Relaxed point defects in SrPd5 (P6/mmm)

Each is one defect in a periodic cell, named by the atoms that it adds and removes. Nearby atoms may have rearranged, and its site needn't be the most stable one. Unless it was free, the lattice is the bulk crystal's, which may come from another functional.

One Sr vacancy (Pd45Sr8), relaxed in r2SCAN:
53
Lattice="0 9.3627 0 8.1083 -4.6813 0 0 0 -13.1967" pbc="T T T"
Pd 4.054 -2.341 -11.109
Pd 4.054 2.341 -11.109
Pd 0 4.681 -11.109
Pd 6.746 -2.321 -10.959
Pd 2.725 0 -10.959
Pd 6.746 2.321 -10.959
Pd 1.363 2.36 -10.959
Pd 5.383 4.681 -10.959
Pd 1.363 7.003 -10.959
Sr 0 0 -8.866
Pd 5.366 -3.098 -8.801
Pd 2.743 -1.583 -8.801
Sr 5.406 0 -8.826
Pd 2.743 1.583 -8.801
Pd 5.366 3.098 -8.801
Pd 0 3.167 -8.801
Sr 2.703 4.681 -8.826
Pd 0 6.196 -8.801
Pd 4.054 -2.341 -6.598
Pd 6.76 -2.347 -6.598
Pd 2.696 0 -6.598
Pd 1.348 2.335 -6.598
Pd 4.054 2.341 -6.598
Pd 6.76 2.347 -6.598
Pd 0 4.681 -6.598
Pd 5.412 4.681 -6.598
Pd 1.348 7.028 -6.598
Pd 5.366 -3.098 -4.396
Pd 2.743 -1.583 -4.396
Sr 5.406 0 -4.371
Pd 2.743 1.583 -4.396
Pd 5.366 3.098 -4.396
Pd 0 3.167 -4.396
Sr 2.703 4.681 -4.371
Pd 0 6.196 -4.396
Sr 0 0 -4.331
Pd 6.746 -2.321 -2.237
Pd 2.725 0 -2.237
Pd 6.746 2.321 -2.237
Pd 1.363 2.36 -2.237
Pd 5.383 4.681 -2.237
Pd 1.363 7.003 -2.237
Pd 4.054 -2.341 -2.088
Pd 4.054 2.341 -2.088
Pd 0 4.681 -2.088
Pd 5.647 -3.26 0
Pd 2.461 -1.421 0
Sr 5.406 0 0
Pd 2.461 1.421 0
Pd 0 2.842 0
Pd 5.647 3.26 0
Sr 2.703 4.681 0
Pd 0 6.52 0

One Pd vacancy (Pd44Sr9), relaxed in r2SCAN:
53
Lattice="0 9.3627 0 8.1083 -4.6813 0 0 0 -13.1967" pbc="T T T"
Pd 6.768 -2.334 -11.056
Pd 1.341 2.347 -11.056
Pd 0 4.669 -11.056
Pd 4.054 -2.341 -10.988
Pd 2.703 0 -10.988
Pd 4.054 2.341 -10.988
Pd 6.757 2.341 -10.988
Pd 5.405 4.681 -10.988
Pd 1.351 7.022 -10.988
Pd 5.434 -3.105 -8.8
Pd 2.703 -1.56 -8.788
Sr 5.396 0.005 -8.8
Pd 2.674 1.577 -8.8
Pd 0 3.121 -8.836
Pd 5.406 3.121 -8.788
Sr 2.712 4.687 -8.8
Pd 0 6.209 -8.8
Sr 0 9.352 -8.8
Pd 4.061 -2.339 -6.598
Pd 6.768 -2.335 -6.598
Pd 2.698 0.005 -6.598
Pd 1.341 2.347 -6.598
Pd 4.047 2.342 -6.598
Pd 6.759 2.334 -6.598
Pd 0 4.669 -6.598
Pd 5.411 4.687 -6.598
Pd 1.349 7.015 -6.598
Pd 5.434 -3.105 -4.396
Pd 2.703 -1.56 -4.408
Sr 5.396 0.005 -4.397
Pd 2.674 1.577 -4.396
Pd 0 3.121 -4.361
Pd 5.406 3.121 -4.408
Sr 2.712 4.687 -4.397
Pd 0 6.209 -4.396
Sr 0 9.352 -4.397
Pd 4.054 -2.341 -2.208
Pd 2.703 0 -2.208
Pd 4.054 2.341 -2.208
Pd 6.757 2.341 -2.208
Pd 5.405 4.681 -2.208
Pd 1.351 7.022 -2.208
Pd 6.768 -2.334 -2.14
Pd 1.341 2.347 -2.14
Pd 0 4.669 -2.14
Pd 2.703 -1.56 0
Sr 5.536 -0.075 0
Sr 0 0.151 0
Pd 2.802 1.503 0
Pd 5.406 3.121 0
Sr 2.572 4.606 0
Pd 5.306 6.184 0
Pd 0 6.356 0
